Relaxed crystal structures

Ba2HOCl (Cmme), relaxed in r2SCAN+rVV10:
{"group": "Cmme", "cell": {"a": 6.087, "b": 13.459, "c": 5.943}, "sites": [["Ba", "8m", 0, 0.1018, 0.2264], ["O", "4a", 0.25, 0, 0], ["H", "4b", 0.25, 0, 0.5], ["Cl", "4g", 0, 0.25, 0.755]]}

Ba2H3Cl (P-3m1), relaxed in r2SCAN+rVV10:
{"group": "P-3m1", "cell": {"a": 4.407, "c": 7.193}, "sites": [["Ba", "2d", "1/3", "2/3", 0.2922], ["H", "2d", "1/3", "2/3", 0.6619], ["H", "1b", 0, 0, 0.5], ["Cl", "1a", 0, 0, 0]]}

BaH2 (P63/mmc), relaxed in r2SCAN+rVV10:
{"group": "P6_3/mmc", "cell": {"a": 4.423, "c": 5.912}, "sites": [["Ba", "2c", "1/3", "2/3", 0.25], ["H", "2a", 0, 0, 0], ["H", "2d", "1/3", "2/3", 0.75]]}

BaH2 (Pnma), relaxed in r2SCAN+rVV10:
{"group": "Pnma", "cell": {"a": 6.737, "b": 4.132, "c": 7.825}, "sites": [["Ba", "4c", 0.2397, 0.25, 0.1134], ["H", "4c", 0.3529, 0.25, 0.4293], ["H", "4c", 0.9718, 0.25, 0.6828]]}

Ba2H2O (P-3m1), relaxed in r2SCAN+rVV10:
{"group": "P-3m1", "cell": {"a": 4.166, "c": 6.673}, "sites": [["Ba", "2d", "1/3", "2/3", 0.2214], ["H", "2d", "1/3", "2/3", 0.6224], ["O", "1a", 0, 0, 0]]}

Ba3H4Cl (P-31m), relaxed in r2SCAN+rVV10:
{"group": "P-31m", "cell": {"a": 7.671, "c": 7.327}, "sites": [["Ba", "6k", 0.3495, 0, 0.2853], ["H", "6k", 0.3084, 0, 0.6417], ["H", "2d", "1/3", "2/3", 0.5], ["Cl", "2c", "1/3", "2/3", 0]]}

Ba3H3O (P-31m), relaxed in r2SCAN+rVV10:
{"group": "P-31m", "cell": {"a": 7.399, "c": 6.584}, "sites": [["Ba", "6k", 0.3584, 0, 0.233], ["H", "6k", 0.316, 0, 0.6398], ["O", "2c", "1/3", "2/3", 0]]}

Ba3H4Cl (R3), relaxed in r2SCAN+rVV10:
{"group": "R3", "cell": {"a": 7.69, "c": 21.503}, "sites": [["Ba", "9b", 0.3421, -0.0015, 0.095], ["Ba", "9b", 0.6747, 0.0069, 0.9033], ["H", "9b", 0.3221, -0.0016, 0.2179], ["H", "9b", 0.6781, 0.001, 0.1134], ["H", "3a", 0, 0, 0.4985], ["H", "3a", 0, 0, 0.8334], ["Cl", "3a", 0, 0, 0.3309], ["Cl", "3a", 0, 0, 0.6659]]}

Ba3H5Cl (R3m), relaxed in r2SCAN+rVV10:
{"group": "R3m", "cell": {"a": 4.437, "c": 32.713}, "sites": [["Ba", "3a", 0, 0, 0], ["Ba", "3a", 0, 0, 0.7577], ["Ba", "3a", 0, 0, 0.5398], ["H", "3a", 0, 0, 0.0788], ["H", "3a", 0, 0, 0.6716], ["H", "3a", 0, 0, 0.3734], ["H", "3a", 0, 0, 0.8566], ["H", "3a", 0, 0, 0.4646], ["Cl", "3a", 0, 0, 0.2645]]}

Ba5H8Cl2 (R3m), relaxed in r2SCAN+rVV10:
{"group": "R3m", "cell": {"a": 4.421, "c": 54.546}, "sites": [["Ba", "3a", 0, 0, 0], ["Ba", "3a", 0, 0, 0.7212], ["Ba", "3a", 0, 0, 0.4587], ["Ba", "3a", 0, 0, 0.8684], ["Ba", "3a", 0, 0, 0.5898], ["H", "3a", 0, 0, 0.048], ["H", "3a", 0, 0, 0.6712], ["H", "3a", 0, 0, 0.3585], ["H", "3a", 0, 0, 0.7846], ["H", "3a", 0, 0, 0.4138], ["H", "3a", 0, 0, 0.5395], ["H", "3a", 0, 0, 0.2275], ["H", "3a", 0, 0, 0.9159], ["Cl", "3a", 0, 0, 0.1616], ["Cl", "3a", 0, 0, 0.2932]]}

Ba7O2H7Cl3 (R3m), relaxed in r2SCAN+rVV10:
{"group": "R3m", "cell": {"a": 4.381, "c": 78.224}, "sites": [["Ba", "3a", 0, 0, 0], ["Ba", "3a", 0, 0, 0.7049], ["Ba", "3a", 0, 0, 0.4222], ["Ba", "3a", 0, 0, 0.8092], ["Ba", "3a", 0, 0, 0.5168], ["Ba", "3a", 0, 0, 0.9045], ["Ba", "3a", 0, 0, 0.6122], ["H", "3a", 0, 0, 0.034], ["H", "3a", 0, 0, 0.6709], ["H", "3a", 0, 0, 0.3518], ["H", "3a", 0, 0, 0.7521], ["H", "3a", 0, 0, 0.3911], ["H", "3a", 0, 0, 0.4809], ["H", "3a", 0, 0, 0.5762], ["O", "3a", 0, 0, 0.8396], ["O", "3a", 0, 0, 0.9349], ["Cl", "3a", 0, 0, 0.1153], ["Cl", "3a", 0, 0, 0.2105], ["Cl", "3a", 0, 0, 0.3058]]}
